Relaxed point defects in RbYS2 (R-3m)

Each is one defect in a periodic cell, named by the atoms that it adds and removes. Nearby atoms may have rearranged, and its site needn't be the most stable one. Unless it was free, the lattice is the bulk crystal's, which may come from another functional.

Y in place of one S atom (Rb12S23Y13, charge +4, atomic moments summing to 0.4 μB), loosely relaxed in r2SCAN:
48
Lattice="-8.1337 2.348 -7.6542 -2.0334 -8.218 -7.6542 -10.1671 1.174 7.6542" pbc="T T T"
S -11.927 -4.836 -12.655
Y -9.809 -3.115 -11.868
Y -11.77 -4.925 -10.104
S -6.144 -5.89 -9.957
S -12.064 -2.428 -10.03
S -8.142 -2.33 -10.023
Rb -10.091 -1.221 -7.682
Rb -16.211 -4.693 -7.648
Rb -8.118 -4.67 -7.627
Rb -12.301 -4.576 -7.12
S -12.359 -0.181 -5.437
S -8.111 -7.078 -5.306
S -18.221 -3.541 -5.302
S -6.026 -3.517 -5.295
S -8.051 -0.022 -5.295
S -14.276 -3.532 -5.167
S -10.124 -3.508 -5.225
Y -10.335 0.684 -4.219
Y -6.275 -5.771 -3.958
Y -14.314 1.102 -3.866
Y -5.947 1.126 -3.89
Y -10.158 -5.865 -3.78
Y -8.075 -2.353 -3.812
Y -4.023 -2.247 -3.836
Y -14.213 -5.881 -3.711
Y -16.224 -2.352 -3.746
Y -12.232 -2.445 -3.723
S -8.074 -4.715 -2.369
S -10.136 -1.15 -2.376
S -6.051 -1.146 -2.366
S -12.045 2.305 -2.397
S -12.17 -4.729 -2.278
S -14.2 -1.152 -2.32
S -2.018 -1.203 -2.315
S -16.181 2.35 -2.339
Rb -10.075 -3.497 -0.06
Rb -6.178 -3.569 -0.031
Rb -14.215 -3.542 0
Rb -16.216 -0.007 -0.009
Rb -8.113 -0.032 0.036
Rb -4.025 -0.01 0.001
Rb -12.154 0.087 -0.038
Rb -18.227 3.48 -0.001
S -12.137 -2.11 2.218
S -8.151 -2.364 2.388
S -14.175 1.195 2.36
S -10.138 1.206 2.412
Y -10.089 -1.06 3.874

Y in place of one S atom (Rb12S23Y13, charge -2, atomic moments summing to 0.8 μB), relaxed in r2SCAN:
48
Lattice="-8.1337 2.348 -7.6542 -2.0334 -8.218 -7.6542 -10.1671 1.174 7.6542" pbc="T T T"
Y -10.198 -3.578 -11.484
S -6.095 -5.864 -9.995
S -12.2 -2.33 -10.01
S -8.127 -2.344 -9.998
Rb -16.233 -4.706 -7.663
Rb -10.158 -1.208 -7.733
Rb -8.056 -4.644 -7.604
Rb -12.287 -4.345 -7.397
S -4.094 -6.909 -5.537
S -12.336 -0.078 -5.497
S -8.035 -0.086 -5.529
S -8.074 -7.032 -5.271
S -18.29 -3.515 -5.301
S -10.13 -3.471 -5.269
S -6.07 -3.508 -5.311
S -14.268 -3.486 -5.249
Y -10.173 1.175 -4.419
Y -6.019 -5.861 -3.863
Y -10.131 -5.848 -3.852
Y -8.082 -2.282 -3.865
Y -14.241 -5.849 -3.825
Y -16.283 -2.359 -3.787
Y -12.161 -2.284 -3.822
Y -4.047 -2.336 -3.847
Y -14.156 1.183 -3.826
Y -6.163 1.18 -3.824
S -12.156 -4.651 -2.371
S -8.102 -4.674 -2.367
S -6.084 -1.181 -2.356
S -2.004 -1.152 -2.357
S -14.172 -1.132 -2.356
S -10.096 -0.957 -2.398
S -11.97 2.304 -2.395
S -16.209 2.365 -2.374
Y -9.302 1.662 -1.762
Rb -12.135 -7.005 -0.066
Rb -6.176 -3.566 -0.051
Rb -14.21 -3.429 -0.056
Rb -16.179 -0.022 -0.051
Rb -4.098 0.029 -0.075
Rb -10.161 -3.487 -0.007
Rb -12.221 -0.011 0.051
Rb -7.876 -0.258 0.261
S -12.18 -2.341 2.333
S -14.218 1.192 2.336
S -10.147 1.186 2.307
S -8.121 -2.398 2.411
Y -10.159 -1.189 3.83

Y in place of one Rb atom (Rb11S24Y13, charge +2), loosely relaxed in r2SCAN:
48
Lattice="-8.1337 2.348 -7.6542 -2.0334 -8.218 -7.6542 -10.1671 1.174 7.6542" pbc="T T T"
Y -10.154 -3.527 -11.616
S -10.17 -5.873 -10.162
S -6.181 -5.833 -10.076
S -12.205 -2.427 -10.106
S -8.144 -2.439 -10.075
Rb -12.172 -4.75 -7.655
Rb -8.197 -4.734 -7.677
Rb -4.135 -4.582 -7.653
Rb -10.243 -1.35 -7.67
Rb -6.034 -1.29 -7.656
Rb -16.081 -4.718 -7.637
S -3.902 -7.143 -5.671
S -18.455 -3.613 -5.678
S -8.137 0.183 -5.663
S -6.115 -3.529 -5.3
S -12.245 -0.025 -5.309
S -8.219 -7.061 -5.206
S -14.165 -3.557 -5.199
S -10.225 -3.589 -5.208
Y -10.14 1.19 -3.971
Y -6.097 1.187 -3.961
Y -6.153 -5.863 -3.857
Y -8.156 -2.396 -3.859
Y -4.122 -2.383 -3.815
Y -16.224 -2.321 -3.844
Y -12.177 -2.292 -3.803
Y -14.177 1.164 -3.801
Y -14.236 -5.888 -3.699
Y -10.2 -5.889 -3.686
S -6.17 -1.141 -2.453
S -8.095 -4.674 -2.356
S -14.224 -1.171 -2.361
S -10.11 -1.112 -2.447
S -12.119 2.367 -2.448
S -12.202 -4.887 -1.982
S -1.874 -1.084 -1.968
S -16.429 2.441 -1.986
Rb -6.102 -3.524 -0.005
Rb -10.091 -3.351 0.016
Rb -12.139 0.035 0.017
Rb -4.256 0.021 -0.016
Rb -8.165 0.051 -0.001
S -12.193 -2.254 2.419
S -14.149 1.13 2.42
S -8.129 -2.272 2.451
S -10.167 1.173 2.502
Y -10.18 -1.17 3.955
Y -10.167 1.173 7.632

Y in place of one Rb atom (Rb11S24Y13, charge +1, atomic moments summing to 0.5 μB), relaxed in r2SCAN:
48
Lattice="-8.1337 2.348 -7.6542 -2.0334 -8.218 -7.6542 -10.1671 1.174 7.6542" pbc="T T T"
Y -10.154 -3.528 -11.623
S -10.169 -5.868 -10.148
S -6.181 -5.837 -10.061
S -12.199 -2.401 -10.083
S -8.149 -2.423 -10.046
Rb -12.175 -4.742 -7.658
Rb -8.191 -4.729 -7.677
Rb -4.127 -4.6 -7.654
Rb -10.24 -1.325 -7.667
Rb -16.125 -4.708 -7.642
S -8.142 0.189 -5.652
S -3.95 -7.116 -5.605
S -18.42 -3.591 -5.621
S -6.106 -3.528 -5.301
S -12.253 -0.026 -5.299
S -8.205 -7.059 -5.226
S -14.174 -3.562 -5.212
S -10.213 -3.582 -5.214
Y -10.147 1.195 -3.962
Y -6.098 1.189 -3.956
Y -6.117 -5.875 -3.869
Y -8.142 -2.393 -3.853
Y -16.256 -2.334 -3.855
Y -4.084 -2.368 -3.803
Y -12.192 -2.297 -3.809
Y -14.219 1.178 -3.788
Y -14.238 -5.887 -3.701
Y -10.189 -5.895 -3.696
S -8.086 -4.671 -2.362
S -14.23 -1.171 -2.358
S -10.123 -1.118 -2.44
S -6.161 -1.136 -2.442
S -12.132 2.362 -2.431
S -12.193 -4.893 -1.997
S -1.914 -1.109 -2.034
S -16.383 2.415 -2.049
Rb -6.102 -3.523 -0.003
Rb -10.096 -3.376 0.013
Rb -16.208 -0.099 0
Rb -12.145 0.031 0.019
Rb -8.16 0.042 0.001
Rb -4.211 0.012 -0.013
S -12.187 -2.274 2.389
S -8.135 -2.299 2.426
S -14.152 1.137 2.406
S -10.168 1.168 2.491
Y -10.179 -1.17 3.966
Y -10.169 1.172 7.632

One Rb vacancy (Rb22S46Y23, charge -1), relaxed in r2SCAN:
91
Lattice="-12.2005 2.348 -7.6542 -10.1671 -10.566 0 -12.2005 4.696 7.6542" pbc="T T T"
S -22.369 -3.525 -5.287
S -18.308 -3.531 -5.299
S -14.237 -3.514 -5.3
S -16.272 0.001 -5.294
S -24.409 -7.046 -5.228
S -20.331 -7.047 -5.227
S -12.203 -0.008 -5.226
Y -26.427 -5.876 -3.808
Y -22.372 -5.885 -3.821
Y -18.31 -5.877 -3.812
Y -14.237 -5.873 -3.835
Y -24.4 -2.352 -3.824
Y -20.335 -2.351 -3.829
Y -16.27 -2.343 -3.83
Y -12.202 -2.342 -3.809
Y -18.3 1.173 -3.826
Y -14.23 1.174 -3.817
Y -10.177 1.172 -3.817
Y -6.099 1.174 -3.827
S -14.232 -8.217 -2.369
S -28.486 -4.689 -2.356
S -16.26 -4.69 -2.359
S -12.199 -4.718 -2.357
S -26.433 -1.175 -2.357
S -22.367 -1.169 -2.356
S -18.308 -1.176 -2.354
S -6.082 -1.175 -2.352
S -20.342 2.357 -2.361
S -18.284 -8.224 -2.341
S -24.406 -4.678 -2.335
S -20.333 -4.679 -2.342
S -14.251 -1.192 -2.334
S -10.153 -1.194 -2.33
S -16.293 2.343 -2.335
S -12.203 2.345 -2.33
Rb -12.125 -7.18 0
Rb -8.208 -7.176 0
Rb -16.238 -7.054 -0.005
Rb -20.321 -7.044 -0.002
Rb -14.221 -3.55 0.002
Rb -10.165 -3.551 0.004
Rb -30.653 -3.523 0.001
Rb -26.466 -3.516 0
Rb -22.368 -3.511 0
Rb -18.29 -3.519 -0.002
Rb -6.095 -3.532 0.002
Rb -28.472 0.01 -0.003
Rb -24.403 0.029 -0.005
Rb -20.346 0.028 -0.002
Rb -16.278 -0.003 0.001
Rb -12.2 -0.011 -0.001
Rb -8.101 -0.006 -0.001
Rb -3.914 0 -0.002
Rb -18.33 3.532 0.004
Rb -14.246 3.522 0.002
Rb -26.36 3.653 -0.001
Rb -22.442 3.658 0
S -22.364 -5.867 2.33
S -18.275 -5.866 2.333
S -24.414 -2.328 2.33
S -20.317 -2.331 2.333
S -14.235 1.157 2.341
S -10.161 1.155 2.334
S -16.283 4.702 2.339
S -14.226 -5.88 2.361
S -12.201 -2.353 2.356
S -28.486 -2.348 2.351
S -16.259 -2.346 2.353
S -8.135 -2.348 2.356
S -22.369 1.195 2.355
S -18.307 1.167 2.359
S -6.081 1.166 2.355
S -20.335 4.695 2.369
Y -24.391 -4.694 3.816
Y -20.337 -4.696 3.816
Y -16.268 -4.695 3.826
Y -22.365 -1.18 3.808
Y -18.298 -1.18 3.829
Y -14.232 -1.171 3.829
Y -10.167 -1.171 3.823
Y -20.331 2.351 3.833
Y -16.257 2.356 3.811
Y -12.196 2.362 3.819
Y -8.14 2.354 3.807
S -22.364 -3.514 5.224
S -14.236 3.525 5.227
S -10.158 3.524 5.226
S -18.296 -3.523 5.294
S -20.33 -0.008 5.299
S -16.26 0.009 5.297
S -12.198 0.002 5.286
